Relaxed structures: Fr2AsOCl4F

A uniaxial stress strained Fr2AsOCl4F along [001]. Positive strain is tensile. Indices refer to the conventional cell of the ordered crystal (I4mm). The atoms and the rest of the lattice relaxed, so that the only stress is the imposed one.

Fr2AsOCl4F (I4mm), relaxed in HSE06 (our DFT code) (doubtful):
{"group": "I4mm", "cell": {"a": 7.172, "c": 10.78}, "sites": [["As", "2a", 0, 0, 0.2345], ["Cl", "8c", 0.2288, 0.2288, 0.2566], ["F", "2a", 0, 0, 0.4011], ["Fr", "4b", 0, 0.5, 0.0063], ["O", "2a", 0, 0, 0.0814]]}

Fr2AsOCl4F (I4mm), relaxed in PBEsol (our DFT code):
{"group": "I4mm", "cell": {"a": 6.954, "c": 10.604}, "sites": [["As", "2a", 0, 0, 0.2336], ["Cl", "8c", 0.2368, 0.2368, 0.2568], ["F", "2a", 0, 0, 0.4061], ["Fr", "4b", 0, 0.5, 0.0063], ["O", "2a", 0, 0, 0.0766]]}

Fr2AsOCl4F (I4mm), relaxed in r2SCAN+SOC (our DFT code):
{"group": "I4mm", "cell": {"a": 7.019, "c": 10.791}, "sites": [["As", "2a", 0, 0, 0.2342], ["Cl", "8c", 0.2352, 0.2352, 0.2567], ["F", "2a", 0, 0, 0.402], ["Fr", "4b", 0, 0.5, 0.0062], ["O", "2a", 0, 0, 0.0808]]}

Fr2AsOCl4F (I4mm), relaxed in HSEsol (VASP):
{"group": "I4mm", "cell": {"a": 6.876, "c": 10.696}, "sites": [["As", "2a", 0, 0, 0.2343], ["Cl", "8c", 0.2354, 0.2354, 0.2566], ["F", "2a", 0, 0, 0.4033], ["Fr", "4b", 0, 0.5, 0.0063], ["O", "2a", 0, 0, 0.0792]]}

Fr2AsOCl4F (I4mm), -0.8% uniaxial strain along [001], relaxed in HSE06 (our DFT code):
{"group": "I4mm", "cell": {"a": 7.204, "c": 10.674}, "sites": [["As", "2a", 0, 0, 0.2343], ["Cl", "8c", 0.2279, 0.2279, 0.2567], ["F", "2a", 0, 0, 0.4024], ["Fr", "4b", 0, 0.5, 0.0063], ["O", "2a", 0, 0, 0.0798]]}

Fr2AsOCl4F (I4mm), -0.8% uniaxial strain along [001], relaxed in r2SCAN (our DFT code):
{"group": "I4mm", "cell": {"a": 7.046, "c": 10.705}, "sites": [["As", "2a", 0, 0, 0.234], ["Cl", "8c", 0.2344, 0.2344, 0.2567], ["F", "2a", 0, 0, 0.4033], ["Fr", "4b", 0, 0.5, 0.0062], ["O", "2a", 0, 0, 0.0795]]}

Fr2AsOCl4F (I4mm), -0.8% uniaxial strain along [001], relaxed in r2SCAN+SOC (our DFT code):
{"group": "I4mm", "cell": {"a": 7.045, "c": 10.714}, "sites": [["As", "2a", 0, 0, 0.2341], ["Cl", "8c", 0.2345, 0.2345, 0.2567], ["F", "2a", 0, 0, 0.4029], ["Fr", "4b", 0, 0.5, 0.0062], ["O", "2a", 0, 0, 0.0797]]}

Fr2AsOCl4F (I4mm), -0.8% uniaxial strain along [001], relaxed in HSEsol (VASP):
{"group": "I4mm", "cell": {"a": 6.905, "c": 10.602}, "sites": [["As", "2a", 0, 0, 0.2342], ["Cl", "8c", 0.2346, 0.2346, 0.2567], ["F", "2a", 0, 0, 0.4045], ["Fr", "4b", 0, 0.5, 0.0063], ["O", "2a", 0, 0, 0.0778]]}

Fr2AsOCl4F (I4mm), -1.6% uniaxial strain along [001], relaxed in HSE06 (our DFT code):
{"group": "I4mm", "cell": {"a": 7.231, "c": 10.588}, "sites": [["As", "2a", 0, 0, 0.2342], ["Cl", "8c", 0.2272, 0.2272, 0.2568], ["F", "2a", 0, 0, 0.4035], ["Fr", "4b", 0, 0.5, 0.0062], ["O", "2a", 0, 0, 0.0785]]}

Fr2AsOCl4F (I4mm), -1.6% uniaxial strain along [001], relaxed in PBEsol (our DFT code):
{"group": "I4mm", "cell": {"a": 7.003, "c": 10.433}, "sites": [["As", "2a", 0, 0, 0.2334], ["Cl", "8c", 0.2355, 0.2355, 0.257], ["F", "2a", 0, 0, 0.4082], ["Fr", "4b", 0, 0.5, 0.0063], ["O", "2a", 0, 0, 0.074]]}

Fr2AsOCl4F (I4mm), -1.6% uniaxial strain along [001], relaxed in r2SCAN (our DFT code):
{"group": "I4mm", "cell": {"a": 7.073, "c": 10.618}, "sites": [["As", "2a", 0, 0, 0.234], ["Cl", "8c", 0.2338, 0.2338, 0.2568], ["F", "2a", 0, 0, 0.4041], ["Fr", "4b", 0, 0.5, 0.0062], ["O", "2a", 0, 0, 0.0783]]}

Fr2AsOCl4F (I4mm), -1.6% uniaxial strain along [001], relaxed in r2SCAN+SOC (our DFT code):
{"group": "I4mm", "cell": {"a": 7.069, "c": 10.627}, "sites": [["As", "2a", 0, 0, 0.234], ["Cl", "8c", 0.2339, 0.2339, 0.2568], ["F", "2a", 0, 0, 0.404], ["Fr", "4b", 0, 0.5, 0.0062], ["O", "2a", 0, 0, 0.0784]]}

Fr2AsOCl4F (I4mm), -1.6% uniaxial strain along [001], relaxed in HSEsol (VASP):
{"group": "I4mm", "cell": {"a": 6.931, "c": 10.517}, "sites": [["As", "2a", 0, 0, 0.2341], ["Cl", "8c", 0.2338, 0.2338, 0.2568], ["F", "2a", 0, 0, 0.4056], ["Fr", "4b", 0, 0.5, 0.0063], ["O", "2a", 0, 0, 0.0765]]}

Fr2AsOCl4F (I4mm), -2.4% uniaxial strain along [001], relaxed in HSE06 (our DFT code) (doubtful):
{"group": "I4mm", "cell": {"a": 7.261, "c": 10.502}, "sites": [["As", "2a", 0, 0, 0.2341], ["Cl", "8c", 0.2264, 0.2264, 0.2569], ["F", "2a", 0, 0, 0.4047], ["Fr", "4b", 0, 0.5, 0.0062], ["O", "2a", 0, 0, 0.0772]]}

Fr2AsOCl4F (I4mm), -2.4% uniaxial strain along [001], relaxed in PBEsol (our DFT code):
{"group": "I4mm", "cell": {"a": 7.03, "c": 10.348}, "sites": [["As", "2a", 0, 0, 0.2333], ["Cl", "8c", 0.2347, 0.2347, 0.257], ["F", "2a", 0, 0, 0.4093], ["Fr", "4b", 0, 0.5, 0.0063], ["O", "2a", 0, 0, 0.0726]]}

Fr2AsOCl4F (I4mm), -2.4% uniaxial strain along [001], relaxed in r2SCAN (our DFT code):
{"group": "I4mm", "cell": {"a": 7.102, "c": 10.532}, "sites": [["As", "2a", 0, 0, 0.2339], ["Cl", "8c", 0.233, 0.233, 0.2569], ["F", "2a", 0, 0, 0.4052], ["Fr", "4b", 0, 0.5, 0.0062], ["O", "2a", 0, 0, 0.077]]}

Fr2AsOCl4F (I4mm), -2.4% uniaxial strain along [001], relaxed in r2SCAN+SOC (our DFT code):
{"group": "I4mm", "cell": {"a": 7.1, "c": 10.541}, "sites": [["As", "2a", 0, 0, 0.2339], ["Cl", "8c", 0.233, 0.233, 0.2569], ["F", "2a", 0, 0, 0.4051], ["Fr", "4b", 0, 0.5, 0.0062], ["O", "2a", 0, 0, 0.0771]]}

Fr2AsOCl4F (I4mm), -2.4% uniaxial strain along [001], relaxed in HSEsol (VASP):
{"group": "I4mm", "cell": {"a": 6.961, "c": 10.431}, "sites": [["As", "2a", 0, 0, 0.234], ["Cl", "8c", 0.233, 0.233, 0.2569], ["F", "2a", 0, 0, 0.4067], ["Fr", "4b", 0, 0.5, 0.0063], ["O", "2a", 0, 0, 0.0752]]}

Fr2AsOCl4F (I4mm), -2.4% uniaxial strain along [001], other dimensions held, relaxed in HSE06 (our DFT code):
{"group": "I4mm", "cell": {"a": 7.166, "c": 10.502}, "sites": [["As", "2a", 0, 0, 0.2342], ["Cl", "8c", 0.229, 0.229, 0.2569], ["F", "2a", 0, 0, 0.4049], ["Fr", "4b", 0, 0.5, 0.0062], ["O", "2a", 0, 0, 0.0771]]}

Fr2AsOCl4F (I4mm), -2.4% uniaxial strain along [001], other dimensions held, relaxed in PBEsol (our DFT code):
{"group": "I4mm", "cell": {"a": 6.954, "c": 10.348}, "sites": [["As", "2a", 0, 0, 0.2333], ["Cl", "8c", 0.2369, 0.2369, 0.257], ["F", "2a", 0, 0, 0.4096], ["Fr", "4b", 0, 0.5, 0.0063], ["O", "2a", 0, 0, 0.0726]]}

Fr2AsOCl4F (I4mm), -2.4% uniaxial strain along [001], other dimensions held, relaxed in r2SCAN (our DFT code):
{"group": "I4mm", "cell": {"a": 7.022, "c": 10.532}, "sites": [["As", "2a", 0, 0, 0.2339], ["Cl", "8c", 0.2352, 0.2352, 0.2569], ["F", "2a", 0, 0, 0.4055], ["Fr", "4b", 0, 0.5, 0.0061], ["O", "2a", 0, 0, 0.0769]]}

Fr2AsOCl4F (I4mm), -2.4% uniaxial strain along [001], other dimensions held, relaxed in r2SCAN+SOC (our DFT code):
{"group": "I4mm", "cell": {"a": 7.023, "c": 10.541}, "sites": [["As", "2a", 0, 0, 0.2339], ["Cl", "8c", 0.2352, 0.2352, 0.2568], ["F", "2a", 0, 0, 0.4054], ["Fr", "4b", 0, 0.5, 0.0062], ["O", "2a", 0, 0, 0.077]]}

Fr2AsOCl4F (I4mm), -2.4% uniaxial strain along [001], other dimensions held, relaxed in HSEsol (VASP):
{"group": "I4mm", "cell": {"a": 6.877, "c": 10.431}, "sites": [["As", "2a", 0, 0, 0.234], ["Cl", "8c", 0.2354, 0.2354, 0.2568], ["F", "2a", 0, 0, 0.407], ["Fr", "4b", 0, 0.5, 0.0063], ["O", "2a", 0, 0, 0.0751]]}
